Relaxed structures: Fm-3m NbN(100) on P4/nmm NdOCl(001)

8 cells of NbN(100) on 5 of NdOCl(001), with [010] along [120]; the film is strained by +2.3% and +2.3% in the plane and −0.6% along its normal. The learned potential PET-MAD placed the film on the substrate, for up to three pairs of terminations. DFT then relaxed up to 6 Å on each side of the interface, with the rest of the substrate held and the rest of the film rigid, and the same atoms of each slab alone.

The interface (30 Cl, 48 N, 48 Nb, 30 Nd and 30 O atoms), relaxed in r2SCAN+rVV10:
186
Lattice="4.0312 8.0624 0 -8.0624 4.0312 0 0 0 46.08" pbc="T T F"
Cl -6.047 4.033 6.61
Cl -2.016 4.033 6.61
Cl 2.015 4.033 6.61
Cl -2.016 8.064 6.61
Cl 2.015 8.064 6.61
Nd -4.029 2.016 8.048
Nd 0.002 2.016 8.048
Nd -4.029 6.047 8.048
Nd 0.002 6.047 8.048
Nd -4.029 10.078 8.048
O -2.011 2.016 9.291
O -8.057 4.032 9.293
O -4.026 4.032 9.293
O 0.005 4.032 9.293
O -6.042 6.048 9.291
O -2.011 6.048 9.291
O 2.02 6.048 9.291
O -4.026 8.064 9.293
O 0.005 8.064 9.293
O -2.011 10.079 9.291
Nd -6.044 4.033 10.53
Nd -2.013 4.033 10.53
Nd -6.044 8.064 10.53
Nd -2.013 8.064 10.53
Nd 2.018 8.064 10.53
Cl -4.031 2.016 11.922
Cl 0 2.016 11.922
Cl -4.031 6.047 11.922
Cl 0 6.047 11.922
Cl -4.031 10.078 11.922
Cl -6.047 4.031 13.655
Cl -2.016 4.031 13.655
Cl 2.016 4.031 13.655
Cl -2.016 8.062 13.655
Cl 2.016 8.062 13.655
Nd -4.031 2.016 14.985
Nd 0 2.016 14.985
Nd -4.031 6.047 14.985
Nd 0 6.047 14.985
Nd -4.031 10.078 14.985
O 0 0 16.171
O -2.016 2.016 16.171
O -4.031 4.031 16.171
O 0 4.031 16.171
O -6.047 6.047 16.171
O -2.016 6.047 16.171
O 2.016 6.047 16.171
O -4.031 8.062 16.171
O 0 8.062 16.171
O -2.016 10.078 16.171
Nd -6.047 4.031 17.357
Nd -2.016 4.031 17.357
Nd 2.016 4.031 17.357
Nd -2.016 8.062 17.357
Nd 2.016 8.062 17.357
Cl -4.031 2.016 18.688
Cl 0 2.016 18.688
Cl -4.031 6.047 18.688
Cl 0 6.047 18.688
Cl -4.031 10.078 18.688
Cl -6.047 4.031 20.42
Cl -2.016 4.031 20.42
Cl 2.016 4.031 20.42
Cl -2.016 8.062 20.42
Cl 2.016 8.062 20.42
Nd 0.021 2.013 21.729
Nd -0.01 6.032 21.728
Nd -4.038 2.02 21.793
Nd -4.026 6.055 21.76
Nd -4.029 10.083 21.752
O -1.983 2.012 22.908
O -8.049 4.038 22.945
O 0.002 4.017 22.919
O 1.997 6.045 22.907
O -6.032 6.051 22.936
O -0.016 8.031 22.921
O -4.025 8.084 22.937
O -4.028 4.05 22.974
O -2.018 6.038 22.954
O -2.033 10.088 22.987
Nd -1.984 4.01 24.12
Nd 2.008 4.045 24.139
Nd -6.049 4.063 24.142
Nd -2.02 8.049 24.127
Nd 2.012 8.051 24.086
Cl 0.143 9.976 25.337
Cl 0.199 2.03 25.548
Cl -4.039 6.305 25.542
Cl -0.088 5.825 25.561
Cl -4.348 10.188 25.55
N 1.895 4.211 27.984
N -1.266 3.199 28.113
N -5.28 5.14 28.144
N -3.173 9.177 28.144
N -4.219 2.236 28.185
N -0.212 0.141 28.298
Nb 0.715 2.318 28.349
Nb 3.051 6.134 28.337
N -2.226 6.231 28.26
Nb -4.319 7.028 28.342
N 0.789 7.263 28.269
Nb -6.158 3.151 28.422
Nb -3.17 4.238 28.444
Nb -0.089 5.148 28.355
Nb -1.23 8.346 28.431
Nb 1.648 9.244 28.433
Nb 1.727 4.166 30.27
N -2.055 1.185 30.442
N 0.862 2.063 30.423
N -6.078 3.229 30.439
Nb -1.092 3.238 30.393
Nb -5.1 5.245 30.39
N -0.248 5.324 30.435
N 2.668 6.2 30.404
N -4.269 7.361 30.409
N -1.386 8.159 30.438
Nb -3.289 9.383 30.386
Nb -0.154 10.088 30.426
N -3.192 4.025 30.466
Nb -2.372 6.142 30.457
Nb 0.723 7.358 30.496
Nb 3.918 8.053 30.478
N 1.99 4.229 32.517
N -0.271 0.344 32.615
N -4.305 2.303 32.594
Nb 0.724 2.396 32.594
N -1.396 3.127 32.566
Nb -3.31 4.402 32.604
Nb -0.111 4.962 32.61
N -5.418 5.181 32.579
N -2.017 6.226 32.61
Nb 2.974 6.276 32.594
Nb -4.132 7.04 32.6
N 0.87 7.019 32.63
Nb -1.03 8.235 32.578
N -3.164 9.093 32.569
Nb 1.65 9.155 32.589
Nb -2.421 11.212 32.584
Nb -0.213 0.164 34.741
N -2.229 1.171 34.741
Nb -4.245 2.179 34.741
N 0.794 2.179 34.741
N -6.26 3.187 34.741
Nb -1.221 3.187 34.741
N -3.237 4.195 34.741
Nb 1.802 4.195 34.741
Nb -5.253 5.202 34.741
N -0.214 5.202 34.741
Nb -2.229 6.21 34.741
N 2.81 6.21 34.741
N -4.245 7.218 34.741
Nb 0.794 7.218 34.741
N -1.221 8.226 34.741
Nb -3.237 9.234 34.741
N -0.208 0.17 36.894
N -4.239 2.185 36.894
N -1.216 3.193 36.894
N 1.807 4.201 36.894
N -5.247 5.209 36.894
N -2.224 6.217 36.894
N 0.8 7.224 36.894
N -3.231 9.24 36.894
Nb -2.223 1.176 37.051
Nb 0.801 2.184 37.051
Nb -6.254 3.191 37.051
Nb -3.23 4.199 37.051
Nb -0.207 5.207 37.051
Nb 2.816 6.215 37.051
Nb -4.238 7.223 37.051
Nb -1.215 8.23 37.051
Nb -0.206 0.168 38.968
Nb -4.237 2.183 38.968
Nb -1.214 3.191 38.968
Nb 1.81 4.199 38.968
Nb -5.245 5.207 38.968
Nb -2.221 6.215 38.968
Nb 0.802 7.222 38.968
Nb -3.229 9.238 38.968
N -2.218 1.177 39.232
N 0.805 2.185 39.232
N -6.25 3.193 39.232
N -3.226 4.2 39.232
N -0.203 5.208 39.232
N 2.821 6.216 39.232
N -4.234 7.224 39.232
N -1.211 8.232 39.232

The strained slab of Fm-3m NbN(100) alone (48 N and 48 Nb atoms), relaxed in r2SCAN+rVV10:
96
Lattice="4.0312 8.0624 0 -8.0624 4.0312 0 0 0 25.6" pbc="T T F"
N 1.888 4.198 7.239
N -5.187 5.224 7.229
N -2.143 6.213 7.237
N 0.853 7.227 7.228
N -0.133 0.173 7.253
N -4.167 2.183 7.253
N -1.155 3.205 7.26
N -3.174 9.243 7.263
Nb -2.137 1.09 7.527
Nb 0.823 2.265 7.527
Nb -6.102 3.236 7.527
Nb -3.219 4.202 7.526
Nb -0.086 5.182 7.525
Nb 2.85 6.266 7.526
Nb -4.114 7.2 7.525
Nb -1.234 8.223 7.527
N -2.199 1.343 9.546
N 0.911 2.024 9.547
Nb -4.215 2.343 9.528
Nb -0.995 3.253 9.531
Nb 1.722 4.149 9.519
N -3.004 4.267 9.546
Nb -5.135 5.062 9.514
N -0.189 5.377 9.545
N 2.929 6.054 9.547
Nb -2.204 6.374 9.518
N -4.334 7.166 9.546
Nb 1.014 7.28 9.514
Nb 3.741 8.177 9.528
N -0.991 8.299 9.546
Nb -3.119 9.085 9.533
N -2.312 11.194 9.547
N 0.023 0.265 11.687
Nb 0.832 2.388 11.698
N -1.308 3.101 11.689
Nb -6.003 3.283 11.698
Nb -3.35 4.112 11.693
N 2.029 4.299 11.683
Nb -0.107 5.008 11.694
N -5.201 5.391 11.68
N -2.14 6.039 11.683
Nb 2.846 6.424 11.695
N 0.711 7.137 11.679
Nb -3.99 7.325 11.695
Nb -1.33 8.145 11.697
Nb 1.918 9.044 11.697
N -3.184 9.429 11.691
N -0.116 10.065 11.687
Nb -0.143 0.171 13.843
N -2.159 1.179 13.843
Nb -4.175 2.186 13.843
N 0.864 2.186 13.843
N -6.19 3.194 13.843
Nb -1.151 3.194 13.843
N -3.167 4.202 13.843
Nb 1.872 4.202 13.843
Nb -5.183 5.21 13.843
N -0.143 5.21 13.843
Nb -2.159 6.218 13.843
N 2.88 6.218 13.843
N -4.175 7.225 13.843
Nb 0.864 7.225 13.843
N -1.151 8.233 13.843
Nb -3.167 9.241 13.843
N -0.138 0.177 15.996
N -4.169 2.193 15.996
N -1.146 3.201 15.996
N 1.877 4.208 15.996
N -5.177 5.216 15.996
N -2.154 6.224 15.996
N 0.87 7.232 15.996
N -3.162 9.247 15.996
Nb -2.153 1.183 16.153
Nb 0.871 2.191 16.153
Nb -6.184 3.199 16.153
Nb -3.16 4.206 16.153
Nb -0.137 5.214 16.153
Nb 2.886 6.222 16.153
Nb -4.168 7.23 16.153
Nb -1.145 8.238 16.153
Nb -0.136 0.175 18.07
Nb -4.167 2.191 18.07
Nb -1.144 3.198 18.07
Nb 1.88 4.206 18.07
Nb -5.175 5.214 18.07
Nb -2.151 6.222 18.07
Nb 0.872 7.23 18.07
Nb -3.159 9.245 18.07
N -2.148 1.184 18.334
N 0.875 2.192 18.334
N -6.179 3.2 18.334
N -3.156 4.208 18.334
N -0.133 5.215 18.334
N 2.891 6.223 18.334
N -4.164 7.231 18.334
N -1.141 8.239 18.334
